Relaxed structures from a DFT study of interstitial Li at the coherent twin boundary on (111) in InAs (F-43m)

They can include metastable forms and reference structures, such as a clean host or a free molecule. Learned potentials proposed many of the starting structures, and made any amorphous part.

A guest at one site (As120In120Li, charge +1), relaxed in r2SCAN:
241
Lattice="12.9594 -7.4821 0 0 14.9643 0 0 0 35.287" pbc="T T T"
As 6.485 -3.744 2.633
As 10.801 -3.741 2.634
As 0 0 2.635
As 4.32 -0.001 2.634
As 8.64 0 2.62
As 2.159 3.741 2.634
As 6.475 3.738 2.633
As 10.8 3.742 2.634
As 0 7.488 2.633
As 4.32 7.482 2.62
As 8.641 7.481 2.634
As 2.161 11.224 2.634
In 8.645 -4.99 3.513
In 2.16 -1.246 3.509
In 6.485 -1.247 3.497
In 10.798 -1.243 3.497
In 0.001 2.494 3.509
In 4.316 2.492 3.513
In 8.638 2.491 3.497
In 2.163 6.239 3.497
In 6.476 6.235 3.497
In 10.801 6.236 3.509
In 0.001 9.982 3.513
In 4.323 9.973 3.497
As 6.491 -1.245 6.145
As 10.793 -1.239 6.146
As 8.637 2.484 6.145
As 2.168 6.243 6.146
As 6.47 6.238 6.146
As 4.324 9.966 6.145
As 8.647 -4.991 6.166
As 2.158 -1.245 6.163
As 0.001 2.492 6.163
As 4.314 2.491 6.166
As 10.803 6.237 6.163
As 0.001 9.984 6.166
In 4.33 -2.499 6.993
In 8.644 -2.495 7.037
In 6.478 1.245 7.037
In 10.8 1.251 7.037
In 0.001 5 6.993
In 4.317 4.987 7.037
In 8.631 4.983 6.993
In 2.162 8.733 7.037
In 6.484 8.727 7.037
In 10.805 -6.237 7.054
In 2.157 1.245 7.054
In 0.001 12.475 7.054
As 10.833 -6.254 9.728
As 4.415 -2.549 9.657
As 8.658 -2.505 9.695
As 2.128 1.228 9.728
As 6.463 1.237 9.695
As 10.801 1.268 9.695
As 8.546 4.934 9.657
As 4.303 4.977 9.695
As 0.001 5.098 9.657
As 2.16 8.749 9.695
As 6.498 8.72 9.695
As 0.001 12.508 9.728
In 2.306 -1.331 10.527
In 0 2.662 10.527
In 10.654 6.151 10.526
In 8.653 -4.996 10.594
In 6.518 -1.243 10.597
In 10.777 -1.216 10.597
In 4.307 2.486 10.594
In 8.624 2.459 10.597
In 6.442 6.239 10.597
In 2.183 6.266 10.597
In 4.336 9.941 10.597
In 0 9.991 10.594
Li 0 0 11.466
As 8.635 -4.985 13.232
As 10.801 -1.252 13.234
As 2.132 -1.23 13.204
As 6.476 -1.245 13.235
As 0.001 2.46 13.204
As 4.326 2.497 13.231
As 8.644 2.497 13.234
As 2.16 6.23 13.235
As 6.485 6.237 13.234
As 10.83 6.252 13.204
As 0.001 9.97 13.232
As 4.317 9.979 13.234
In 10.8 -3.751 14.108
In 6.476 -3.739 14.121
In 4.312 0.006 14.108
In 8.64 0 14.124
In 2.161 3.731 14.108
In 6.485 3.744 14.121
In 10.809 3.746 14.108
In 0.001 7.477 14.121
In 4.32 7.482 14.124
In 8.649 7.488 14.108
In 2.151 11.228 14.108
In 0.001 0 14.29
As 6.481 -3.741 16.76
As 10.804 -3.738 16.75
As 4.321 -0.005 16.75
As 8.64 0 16.761
As 2.156 3.744 16.75
As 6.48 3.741 16.76
As 10.796 3.743 16.75
As 0.001 7.483 16.76
As 4.32 7.482 16.761
As 8.64 7.477 16.75
As 2.165 11.225 16.75
As 0 0 16.875
In 4.322 -2.495 17.648
In 8.641 -2.495 17.642
In 6.479 1.246 17.642
In 10.8 1.248 17.641
In 0 4.99 17.648
In 4.319 4.988 17.642
In 8.638 4.987 17.648
In 2.16 8.73 17.642
In 6.481 8.728 17.641
In 10.766 -6.216 17.667
In 2.194 1.266 17.667
In 0 12.431 17.667
As 10.795 -6.233 20.301
As 4.321 -2.495 20.286
As 8.641 -2.495 20.282
As 2.165 1.249 20.301
As 6.478 1.246 20.282
As 10.8 1.248 20.282
As 0 4.989 20.286
As 4.319 4.987 20.282
As 8.638 4.987 20.286
As 2.16 8.73 20.282
As 6.481 8.728 20.282
As 0 12.464 20.301
In 8.633 -4.985 21.177
In 2.163 -1.25 21.172
In 6.482 -1.247 21.167
In 10.798 -1.246 21.167
In 0 2.498 21.172
In 4.326 2.497 21.177
In 8.638 2.492 21.167
In 2.161 6.236 21.167
In 6.477 6.235 21.167
In 10.796 6.233 21.172
In 0 9.968 21.177
In 4.32 9.974 21.167
As 8.637 -4.987 23.815
As 2.16 -1.248 23.812
As 6.48 -1.247 23.807
As 10.799 -1.247 23.807
As -0.001 2.494 23.811
As 4.321 2.495 23.815
As 8.639 2.493 23.807
As 2.16 6.235 23.807
As 6.479 6.235 23.807
As 10.799 6.234 23.811
As -0.001 9.973 23.815
As 4.32 9.975 23.807
In 6.476 -3.74 24.698
In 10.798 -3.74 24.696
In -0.001 -0.001 24.697
In 4.32 -0.001 24.696
In 8.639 -0.001 24.696
In 2.159 3.742 24.696
In 6.481 3.742 24.698
In 10.797 3.739 24.696
In -0.001 7.479 24.698
In 4.319 7.481 24.696
In 8.637 7.481 24.696
In 2.16 11.222 24.696
As 6.479 -3.741 27.349
As 10.799 -3.741 27.348
As 0 0 27.349
As 4.32 -0.001 27.348
As 8.639 0 27.348
As 2.159 3.741 27.348
As 6.48 3.741 27.349
As 10.799 3.741 27.348
As 0 7.481 27.349
As 4.319 7.482 27.348
As 8.639 7.481 27.348
As 2.16 11.223 27.348
In 8.64 -4.988 28.224
In 2.16 -1.247 28.227
In 6.48 -1.247 28.227
In 10.799 -1.247 28.227
In 0 2.495 28.227
In 4.32 2.494 28.224
In 8.64 2.494 28.227
In 2.16 6.235 28.227
In 6.48 6.235 28.227
In 10.799 6.235 28.227
In 0 9.976 28.224
In 4.32 9.976 28.227
As 8.64 -4.989 30.868
As 2.16 -1.248 30.871
As 6.479 -1.248 30.871
As 10.799 -1.247 30.871
As -0.001 2.494 30.871
As 4.318 2.493 30.868
As 8.639 2.494 30.871
As 2.159 6.235 30.871
As 6.479 6.234 30.871
As 10.798 6.235 30.871
As -0.001 9.977 30.868
As 4.32 9.976 30.871
In 10.8 -6.235 31.747
In 4.32 -2.494 31.749
In 8.64 -2.495 31.746
In 2.159 1.247 31.747
In 6.478 1.247 31.746
In 10.8 1.248 31.746
In 0 4.989 31.749
In 4.319 4.987 31.746
In 8.639 4.988 31.749
In 2.159 8.73 31.746
In 6.481 8.729 31.746
In 0 12.471 31.747
As 10.8 -6.235 34.395
As 4.321 -2.495 34.397
As 8.641 -2.496 34.392
As 2.159 1.247 34.395
As 6.477 1.247 34.392
As 10.8 1.249 34.392
As 0 4.99 34.397
As 4.318 4.986 34.392
As 8.638 4.987 34.397
As 2.159 8.731 34.392
As 6.482 8.729 34.392
As 0 12.471 34.395
In 6.483 -3.742 35.27
In 10.801 -3.742 35.271
In 0 0 35.271
In 4.319 0 35.271
In 8.64 0 35.26
In 2.159 3.741 35.271
In 6.477 3.74 35.27
In 10.8 3.742 35.271
In 0 7.485 35.27
In 4.32 7.482 35.26
In 8.641 7.482 35.271
In 2.16 11.225 35.271

A guest at one site (As120In120Li, charge +1), relaxed in r2SCAN:
241
Lattice="12.9594 -7.4821 0 0 14.9643 0 0 0 35.287" pbc="T T T"
As 6.487 -3.739 2.627
As 10.788 -3.724 2.62
As 0.006 0.003 2.638
As 4.346 0.01 2.619
As 8.646 0.003 2.626
As 6.484 3.743 2.626
As 10.801 3.722 2.619
As 2.182 3.759 2.619
As 0.006 7.487 2.627
As 4.326 7.486 2.626
As 8.624 7.492 2.619
As 2.17 11.205 2.62
In 8.643 -4.984 3.512
In 2.219 -1.274 3.471
In 6.496 -1.25 3.51
In 10.806 -1.233 3.511
In 4.328 2.498 3.511
In 8.635 2.491 3.51
In 0.006 2.558 3.471
In 6.475 6.232 3.51
In 10.752 6.208 3.47
In 2.166 6.25 3.51
In 0.006 9.977 3.512
In 4.336 9.974 3.511
Li 0.008 0.005 5.277
As 8.626 -4.972 6.155
As 10.801 -1.251 6.156
As 2.162 -1.24 6.158
As 6.486 -1.231 6.155
As 0.007 2.492 6.158
As 4.348 2.51 6.154
As 8.659 2.497 6.155
As 2.177 6.232 6.155
As 6.492 6.25 6.155
As 10.814 6.244 6.157
As 0.007 9.956 6.155
As 4.317 9.979 6.156
In 10.754 -6.2 7.098
In 4.353 -2.502 7.063
In 8.639 -2.483 7.061
In 10.807 1.239 7.061
In 2.22 1.282 7.096
In 6.498 1.258 7.061
In 0.01 5.02 7.064
In 4.339 4.998 7.061
In 8.625 4.98 7.063
In 2.169 8.723 7.061
In 6.477 8.739 7.061
In 0.008 12.413 7.098
As 10.799 -6.229 9.731
As 4.323 -2.49 9.707
As 8.642 -2.49 9.708
As 10.804 1.247 9.708
As 2.169 1.252 9.73
As 6.486 1.252 9.708
As 0.005 4.989 9.707
As 4.327 4.991 9.708
As 8.646 4.992 9.706
As 2.164 8.729 9.708
As 6.482 8.733 9.708
As 0.004 12.467 9.731
In 8.632 -4.979 10.604
In 2.168 -1.247 10.601
In 6.484 -1.241 10.594
In 10.801 -1.246 10.594
In 0.004 2.501 10.601
In 4.334 2.503 10.603
In 8.646 2.495 10.594
In 2.167 6.237 10.594
In 6.483 6.24 10.594
In 10.799 6.235 10.602
In 0.004 9.965 10.604
In 4.321 9.977 10.594
As 8.642 -4.984 13.239
As 2.165 -1.244 13.237
As 6.484 -1.244 13.232
As 10.805 -1.244 13.232
As 0.005 2.498 13.237
As 4.326 2.498 13.239
As 8.644 2.498 13.232
As 2.164 6.238 13.232
As 6.485 6.238 13.232
As 10.803 6.238 13.237
As 0.005 9.977 13.239
As 4.324 9.98 13.232
In 6.482 -3.736 14.119
In 10.803 -3.737 14.119
In 0.004 0.003 14.118
In 4.326 0.003 14.119
In 8.644 0.003 14.114
In 2.165 3.746 14.119
In 6.486 3.745 14.119
In 10.803 3.742 14.119
In 0.004 7.482 14.119
In 4.324 7.485 14.114
In 8.642 7.485 14.119
In 2.165 11.225 14.119
As 6.483 -3.737 16.759
As 10.804 -3.738 16.758
As 0.004 0.003 16.758
As 4.324 0.003 16.759
As 8.644 0.004 16.755
As 2.164 3.745 16.759
As 6.484 3.745 16.759
As 10.803 3.744 16.758
As 0.004 7.484 16.759
As 4.324 7.485 16.755
As 8.643 7.485 16.759
As 2.164 11.226 16.758
In 10.803 -6.232 17.639
In 4.323 -2.491 17.64
In 8.643 -2.49 17.638
In 10.803 1.25 17.638
In 2.164 1.25 17.639
In 6.484 1.25 17.639
In 0.004 4.991 17.64
In 4.324 4.992 17.639
In 8.644 4.991 17.64
In 2.164 8.732 17.638
In 6.483 8.732 17.638
In 0.004 12.473 17.639
As 10.803 -6.232 20.281
As 4.323 -2.491 20.282
As 8.643 -2.49 20.28
As 2.163 1.25 20.281
As 6.484 1.25 20.281
As 10.803 1.25 20.281
As 0.004 4.991 20.282
As 4.323 4.992 20.281
As 8.643 4.991 20.282
As 2.164 8.732 20.28
As 6.483 8.733 20.281
As 0.004 12.474 20.281
In 8.643 -4.985 21.159
In 2.163 -1.244 21.16
In 6.483 -1.244 21.16
In 10.803 -1.244 21.16
In 0.003 2.497 21.16
In 4.323 2.497 21.159
In 8.643 2.497 21.16
In 2.163 6.238 21.16
In 6.483 6.239 21.16
In 10.803 6.238 21.16
In 0.003 9.979 21.159
In 4.323 9.979 21.16
As 8.643 -4.985 23.802
As 2.163 -1.244 23.803
As 6.483 -1.244 23.803
As 10.803 -1.244 23.803
As 0.003 2.497 23.803
As 4.323 2.497 23.802
As 8.643 2.497 23.803
As 2.163 6.238 23.803
As 6.483 6.238 23.803
As 10.803 6.238 23.803
As 0.003 9.979 23.802
As 4.323 9.979 23.803
In 6.483 -3.739 24.685
In 10.802 -3.738 24.685
In 0.003 0.003 24.686
In 4.322 0.003 24.685
In 8.642 0.003 24.685
In 2.163 3.744 24.685
In 6.482 3.744 24.685
In 10.803 3.744 24.685
In 0.003 7.485 24.685
In 4.323 7.485 24.685
In 8.643 7.485 24.685
In 2.162 11.226 24.685
As 6.485 -3.739 27.341
As 10.804 -3.738 27.341
As 0.004 0.003 27.341
As 4.323 0.003 27.341
As 8.643 0.003 27.34
As 2.163 3.744 27.341
As 6.483 3.744 27.341
As 10.804 3.745 27.341
As 0.004 7.487 27.341
As 4.324 7.485 27.34
As 8.644 7.485 27.341
As 2.164 11.227 27.341
In 8.645 -4.985 28.217
In 2.164 -1.244 28.216
In 6.484 -1.244 28.214
In 10.804 -1.243 28.214
In 0.004 2.497 28.216
In 4.323 2.497 28.216
In 8.644 2.497 28.214
In 2.164 6.238 28.214
In 6.484 6.238 28.214
In 10.804 6.238 28.216
In 0.004 9.981 28.216
In 4.324 9.979 28.214
As 8.645 -4.986 30.865
As 2.164 -1.245 30.864
As 6.484 -1.244 30.861
As 10.803 -1.244 30.861
As 0.004 2.497 30.864
As 4.323 2.496 30.864
As 8.644 2.496 30.861
As 2.164 6.238 30.861
As 6.484 6.238 30.861
As 10.803 6.238 30.864
As 0.004 9.98 30.865
As 4.324 9.978 30.861
In 10.806 -6.233 31.738
In 4.326 -2.492 31.734
In 8.644 -2.491 31.735
In 2.163 1.249 31.737
In 6.485 1.25 31.734
In 10.804 1.249 31.734
In 0.004 4.992 31.735
In 4.325 4.992 31.734
In 8.642 4.99 31.734
In 2.165 8.731 31.735
In 6.484 8.732 31.734
In 0.004 12.475 31.738
As 10.8 -6.23 34.394
As 4.328 -2.494 34.385
As 8.642 -2.49 34.384
As 10.804 1.247 34.384
As 2.17 1.253 34.393
As 6.487 1.251 34.384
As 0.004 4.995 34.385
As 4.327 4.993 34.384
As 8.641 4.989 34.385
As 2.165 8.729 34.384
As 6.482 8.733 34.384
As 0.005 12.468 34.394
In 0.006 0.003 35.236
In 6.487 -3.74 35.263
In 10.804 -3.731 35.256
In 4.332 -0.001 35.255
In 8.645 0.003 35.263
In 6.482 3.742 35.263
In 10.798 3.739 35.255
In 2.166 3.752 35.255
In 0.005 7.488 35.263
In 4.325 7.485 35.263
In 8.638 7.482 35.255
In 2.171 11.221 35.256

A guest at one site (As120In120Li, charge +1), relaxed in r2SCAN:
241
Lattice="12.9594 -7.4821 0 0 14.9643 0 0 0 35.287" pbc="T T T"
Li 2.16 1.248 1.759
As 10.778 -3.727 2.637
As 0.006 0.004 2.641
As 4.315 0.004 2.641
As 8.637 0.011 2.637
As 12.953 -0.007 2.637
As 2.16 3.736 2.641
As 10.81 3.74 2.637
As 6.502 3.755 2.637
As 4.327 7.475 2.637
As 8.644 7.493 2.637
As 2.161 11.199 2.637
As 6.47 11.222 2.637
In 8.63 -4.983 3.537
In 6.505 -1.26 3.541
In 10.791 -1.239 3.537
In 8.651 2.5 3.537
In 6.49 6.243 3.537
In 10.776 6.222 3.542
In 2.161 6.264 3.541
In -0.001 9.966 3.537
In 4.322 9.966 3.537
In 12.907 -4.956 3.572
In 4.374 2.526 3.572
In 2.161 13.656 3.572
As 8.636 -4.984 6.174
As 12.956 -4.984 6.196
As 6.474 -1.242 6.176
As 10.796 -1.243 6.174
As 4.325 2.498 6.196
As 8.645 2.498 6.174
As 2.161 6.229 6.176
As 6.485 6.239 6.174
As 10.807 6.24 6.176
As 0.001 9.973 6.174
As 4.32 9.973 6.174
As 2.161 13.714 6.196
In 8.638 -2.491 7.066
In 12.954 -2.484 7.073
In 2.161 1.249 7.071
In 6.492 1.25 7.073
In 10.801 1.249 7.069
In 4.328 4.998 7.073
In 8.643 4.991 7.066
In 12.957 4.979 7.073
In 2.161 8.728 7.066
In 6.481 8.731 7.069
In 10.79 8.732 7.073
In 4.325 12.461 7.073
As 10.798 -6.235 9.719
As 4.322 -2.494 9.719
As 8.639 -2.492 9.714
As 2.16 1.248 9.716
As 6.482 1.248 9.719
As 10.8 1.248 9.716
As 0 4.991 9.719
As 4.321 4.991 9.719
As 8.641 4.99 9.714
As 2.16 8.729 9.714
As 6.48 8.73 9.716
As -0.001 12.47 9.719
In 8.638 -4.986 10.6
In 2.16 -1.247 10.599
In 6.481 -1.247 10.601
In 10.798 -1.245 10.6
In -0.001 2.495 10.599
In 4.321 2.495 10.599
In 8.641 2.496 10.6
In 2.16 6.237 10.601
In 6.482 6.237 10.6
In 10.799 6.235 10.601
In 0 9.975 10.6
In 4.32 9.975 10.6
As 8.64 -4.987 13.239
As 2.16 -1.246 13.238
As 6.48 -1.246 13.24
As 10.8 -1.246 13.239
As 0 2.495 13.238
As 4.32 2.495 13.238
As 8.64 2.496 13.239
As 2.16 6.236 13.24
As 6.481 6.236 13.239
As 10.8 6.236 13.24
As 0.001 9.977 13.239
As 4.32 9.977 13.239
In 6.479 -3.741 14.12
In 10.8 -3.74 14.119
In 0 0.001 14.119
In 4.32 0.001 14.119
In 8.64 0.001 14.12
In 2.16 3.742 14.119
In 6.48 3.742 14.119
In 10.8 3.742 14.12
In 0 7.483 14.12
In 4.321 7.483 14.12
In 8.64 7.483 14.12
In 2.16 11.224 14.119
As 6.48 -3.741 16.762
As 10.8 -3.74 16.761
As 0 0.001 16.761
As 4.32 0.001 16.761
As 8.64 0.001 16.762
As 2.16 3.742 16.761
As 6.48 3.742 16.761
As 10.8 3.742 16.762
As 0 7.483 16.762
As 4.32 7.483 16.762
As 8.64 7.483 16.762
As 2.16 11.224 16.761
In 10.8 -6.234 17.64
In 4.319 -2.493 17.64
In 8.639 -2.493 17.64
In 2.16 1.248 17.641
In 6.479 1.248 17.64
In 10.799 1.248 17.642
In 0 4.988 17.64
In 4.32 4.988 17.64
In 8.64 4.989 17.64
In 2.16 8.73 17.64
In 6.48 8.73 17.642
In 0 12.471 17.64
As 10.799 -6.234 20.285
As 4.319 -2.494 20.285
As 8.639 -2.493 20.285
As 2.16 1.247 20.285
As 6.479 1.248 20.285
As 10.799 1.247 20.286
As 0 4.988 20.285
As 4.32 4.988 20.285
As 8.64 4.989 20.285
As 2.16 8.729 20.285
As 6.48 8.73 20.286
As 0 12.471 20.285
In 8.639 -4.987 21.162
In 2.159 -1.247 21.162
In 6.479 -1.247 21.161
In 10.799 -1.247 21.162
In -0.001 2.494 21.162
In 4.319 2.494 21.162
In 8.639 2.495 21.162
In 2.159 6.235 21.161
In 6.479 6.235 21.162
In 10.799 6.236 21.161
In 0 9.977 21.162
In 4.319 9.977 21.162
As 8.64 -4.987 23.807
As 2.159 -1.246 23.807
As 6.479 -1.246 23.807
As 10.799 -1.248 23.807
As 0 2.494 23.807
As 4.319 2.494 23.807
As 8.638 2.495 23.807
As 2.159 6.235 23.807
As 6.479 6.234 23.807
As 10.8 6.236 23.807
As 0 9.977 23.807
As 4.318 9.977 23.807
In 6.479 -3.741 24.686
In 10.8 -3.742 24.689
In 0 0 24.688
In 4.318 0 24.688
In 8.639 0 24.686
In 2.159 3.74 24.688
In 6.478 3.74 24.689
In 10.799 3.741 24.686
In -0.001 7.482 24.686
In 4.319 7.482 24.686
In 8.639 7.482 24.686
In 2.159 11.224 24.69
As 6.48 -3.741 27.343
As 10.801 -3.741 27.348
As 0 0 27.347
As 4.32 0 27.347
As 8.64 0.001 27.343
As 2.16 3.742 27.347
As 6.478 3.741 27.348
As 10.8 3.741 27.343
As 0 7.483 27.343
As 4.32 7.483 27.343
As 8.639 7.483 27.343
As 2.16 11.225 27.348
In 8.639 -4.988 28.216
In 2.16 -1.244 28.221
In 6.482 -1.247 28.216
In 10.8 -1.246 28.216
In 0.002 2.494 28.221
In 4.318 2.494 28.221
In 8.641 2.495 28.216
In 2.16 6.238 28.216
In 6.48 6.237 28.216
In 10.798 6.235 28.216
In 0 9.976 28.216
In 4.321 9.976 28.216
As 8.637 -4.987 30.865
As 12.955 -4.985 30.875
As 6.483 -1.248 30.866
As 10.797 -1.245 30.865
As 4.324 2.497 30.875
As 8.642 2.495 30.865
As 2.16 6.239 30.866
As 6.482 6.238 30.865
As 10.796 6.234 30.866
As -0.001 9.974 30.865
As 4.32 9.974 30.865
As 2.16 13.713 30.875
In 4.327 -2.498 31.736
In 8.642 -2.495 31.743
In 2.16 1.248 31.718
In 6.488 1.244 31.736
In 10.8 1.248 31.744
In -0.001 4.997 31.736
In 4.321 4.997 31.736
In 8.637 4.987 31.743
In 12.953 4.984 31.736
In 2.16 8.733 31.743
In 6.48 8.73 31.744
In 10.792 8.726 31.736
As 8.642 -2.494 34.394
As 12.943 -2.479 34.387
As 2.16 1.248 34.407
As 10.8 1.248 34.394
As 6.501 1.255 34.387
As 4.337 5.003 34.387
As 8.638 4.988 34.394
As 12.956 4.967 34.387
As 2.16 8.732 34.394
As 6.48 8.73 34.394
As 10.779 8.737 34.387
As 4.324 12.449 34.387
In 4.374 -0.03 35.239
In 2.16 3.803 35.239
In 12.907 7.452 35.239
In 6.49 -3.746 35.278
In 10.798 -3.739 35.279
In 8.65 -0.005 35.278
In 6.483 3.743 35.279
In 10.79 3.736 35.278
In 0.001 7.495 35.278
In 4.32 7.494 35.278
In 8.631 7.477 35.278
In 2.161 11.221 35.279

A guest at one site (As120In120Li, charge +1), relaxed in r2SCAN:
241
Lattice="12.9594 -7.4821 0 0 14.9643 0 0 0 35.287" pbc="T T T"
As 6.475 -3.738 2.63
As 10.804 -3.741 2.638
As 0.001 0 2.636
As 4.319 -0.004 2.638
As 8.64 0 2.634
As 2.156 3.742 2.638
As 6.486 3.744 2.63
As 10.798 3.745 2.638
As 0.001 7.476 2.63
As 4.321 7.482 2.634
As 8.642 7.478 2.638
As 2.163 11.227 2.638
In 8.637 -4.986 3.487
In 2.157 -1.244 3.516
In 6.483 -1.246 3.51
In 10.799 -1.245 3.51
In 0.001 2.49 3.516
In 4.324 2.496 3.487
In 8.641 2.492 3.51
In 2.163 6.237 3.51
In 6.479 6.236 3.51
In 10.805 6.238 3.516
In 0.001 9.973 3.487
In 4.321 9.975 3.51
As 8.594 -4.961 6.14
As 4.367 2.521 6.14
As 0.001 9.923 6.14
As 10.802 -1.253 6.159
As 2.148 -1.24 6.177
As 6.474 -1.244 6.159
As 0.001 2.48 6.177
As 8.646 2.499 6.159
As 2.16 6.229 6.159
As 6.487 6.238 6.159
As 10.813 6.243 6.177
As 4.315 9.981 6.159
In 10.728 -6.193 7.004
In 4.318 -2.492 7.049
In 2.233 1.289 7.004
In 0.001 4.985 7.049
In 8.644 4.991 7.049
In 0.001 12.387 7.004
In 8.637 -2.476 7.052
In 6.498 1.242 7.052
In 10.788 1.235 7.052
In 4.325 5.006 7.052
In 2.174 8.717 7.052
In 6.464 8.725 7.052
Li 0.001 0 8.747
As 10.811 -6.241 9.702
As 4.342 -2.507 9.704
As 8.651 -2.492 9.706
As 2.149 1.241 9.702
As 6.476 1.237 9.706
As 10.793 1.256 9.706
As 0 5.014 9.704
As 4.309 4.99 9.705
As 8.618 4.975 9.704
As 2.168 8.738 9.706
As 6.484 8.719 9.706
As 0.001 12.484 9.702
In 8.621 -4.977 10.604
In 2.213 -1.277 10.636
In 6.49 -1.253 10.605
In 10.799 -1.235 10.605
In 4.339 2.505 10.604
In 8.63 2.488 10.605
In 0 2.555 10.636
In 2.16 6.247 10.605
In 6.47 6.23 10.605
In 10.747 6.205 10.636
In 0 9.954 10.604
In 4.33 9.97 10.605
As 8.648 -4.992 13.239
As 6.485 -1.25 13.242
As 10.8 -1.241 13.242
As 4.313 2.49 13.239
As 8.635 2.492 13.242
As 2.16 6.241 13.242
As 6.476 6.233 13.242
As 0.001 9.985 13.239
As 4.325 9.974 13.242
As 2.164 -1.249 13.26
As 0.001 2.498 13.26
As 10.797 6.233 13.26
In 6.484 -3.743 14.126
In 10.796 -3.731 14.133
In 0 0 14.131
In 4.33 -0.002 14.133
In 8.64 0 14.132
In 6.476 3.739 14.126
In 10.793 3.733 14.133
In 2.164 3.751 14.133
In 0 7.487 14.126
In 4.32 7.482 14.132
In 8.629 7.481 14.133
In 2.167 11.215 14.133
As 6.483 -3.743 16.765
As 10.799 -3.74 16.77
As 0 0 16.768
As 4.321 0 16.77
As 8.64 0 16.77
As 2.161 3.742 16.77
As 6.477 3.739 16.765
As 10.799 3.74 16.77
As 0 7.486 16.765
As 4.32 7.482 16.77
As 8.638 7.482 16.77
As 2.161 11.222 16.77
In 4.322 -2.496 17.65
In 0 4.991 17.65
In 8.637 4.986 17.65
In 10.798 -6.235 17.651
In 8.639 -2.493 17.654
In 2.161 1.247 17.651
In 6.481 1.247 17.654
In 10.799 1.246 17.654
In 4.32 4.989 17.654
In 2.16 8.728 17.654
In 6.479 8.729 17.654
In 0 12.469 17.651
As 10.799 -6.235 20.291
As 4.32 -2.495 20.29
As 8.639 -2.494 20.293
As 2.16 1.247 20.291
As 6.479 1.247 20.293
As 10.799 1.247 20.293
As 0 4.989 20.29
As 4.32 4.988 20.293
As 8.639 4.988 20.29
As 2.16 8.729 20.293
As 6.48 8.729 20.293
As 0 12.47 20.291
In 8.639 -4.989 21.173
In 2.16 -1.248 21.172
In 6.479 -1.248 21.174
In 10.799 -1.247 21.174
In -0.001 2.494 21.172
In 4.319 2.494 21.174
In 8.639 2.494 21.174
In 2.159 6.235 21.174
In 6.479 6.235 21.174
In 10.798 6.234 21.172
In -0.001 9.976 21.174
In 4.319 9.976 21.174
As 8.639 -4.989 23.814
As 2.16 -1.248 23.813
As 6.479 -1.248 23.814
As 10.799 -1.247 23.814
As -0.001 2.494 23.813
As 4.319 2.494 23.814
As 8.639 2.494 23.814
As 2.159 6.235 23.814
As 6.479 6.235 23.814
As 10.799 6.235 23.813
As -0.001 9.976 23.814
As 4.319 9.976 23.814
In 6.479 -3.742 24.699
In 10.799 -3.742 24.699
In -0.001 -0.001 24.696
In 4.319 -0.001 24.699
In 8.639 -0.001 24.698
In 2.159 3.74 24.699
In 6.479 3.74 24.699
In 10.799 3.741 24.699
In -0.001 7.482 24.699
In 4.319 7.482 24.698
In 8.639 7.481 24.699
In 2.159 11.223 24.699
As 0 0 27.35
As 6.48 -3.741 27.352
As 10.8 -3.741 27.352
As 4.32 0 27.352
As 8.64 0 27.351
As 2.16 3.741 27.352
As 6.479 3.741 27.352
As 10.799 3.741 27.352
As 0 7.482 27.352
As 4.32 7.482 27.351
As 8.639 7.482 27.352
As 2.16 11.223 27.352
In 8.64 -4.988 28.229
In 2.16 -1.247 28.228
In 6.48 -1.247 28.229
In 10.8 -1.247 28.229
In 0 2.494 28.228
In 4.32 2.494 28.229
In 8.64 2.494 28.229
In 2.16 6.236 28.229
In 6.48 6.235 28.229
In 10.8 6.235 28.228
In 0 9.977 28.229
In 4.32 9.976 28.229
As 8.64 -4.988 30.874
As 2.159 -1.247 30.873
As 6.48 -1.248 30.874
As 10.799 -1.246 30.874
As 0 2.493 30.873
As 4.32 2.494 30.874
As 8.639 2.493 30.874
As 2.16 6.236 30.874
As 6.479 6.235 30.874
As 10.8 6.235 30.873
As 0 9.976 30.874
As 4.32 9.975 30.874
In 10.8 -6.235 31.749
In 4.32 -2.494 31.746
In 8.641 -2.494 31.75
In 2.16 1.247 31.749
In 6.479 1.246 31.75
In 10.8 1.248 31.75
In 0 4.988 31.746
In 4.319 4.988 31.75
In 8.64 4.988 31.746
In 2.16 8.73 31.75
In 6.481 8.729 31.75
In 0 12.47 31.749
As 10.8 -6.235 34.398
As 4.319 -2.494 34.395
As 8.641 -2.495 34.399
As 2.16 1.247 34.398
As 6.479 1.246 34.399
As 10.8 1.249 34.399
As 0 4.987 34.395
As 4.319 4.987 34.399
As 8.641 4.989 34.395
As 2.16 8.731 34.399
As 6.481 8.728 34.399
As 0 12.47 34.398
In 6.479 -3.74 35.267
In 10.803 -3.741 35.273
In 0.001 0 35.27
In 4.319 -0.002 35.273
In 8.64 0 35.271
In 2.158 3.741 35.273
In 6.482 3.742 35.267
In 10.799 3.744 35.273
In 0.001 7.481 35.267
In 4.321 7.482 35.271
In 8.642 7.481 35.273
In 2.161 11.226 35.273
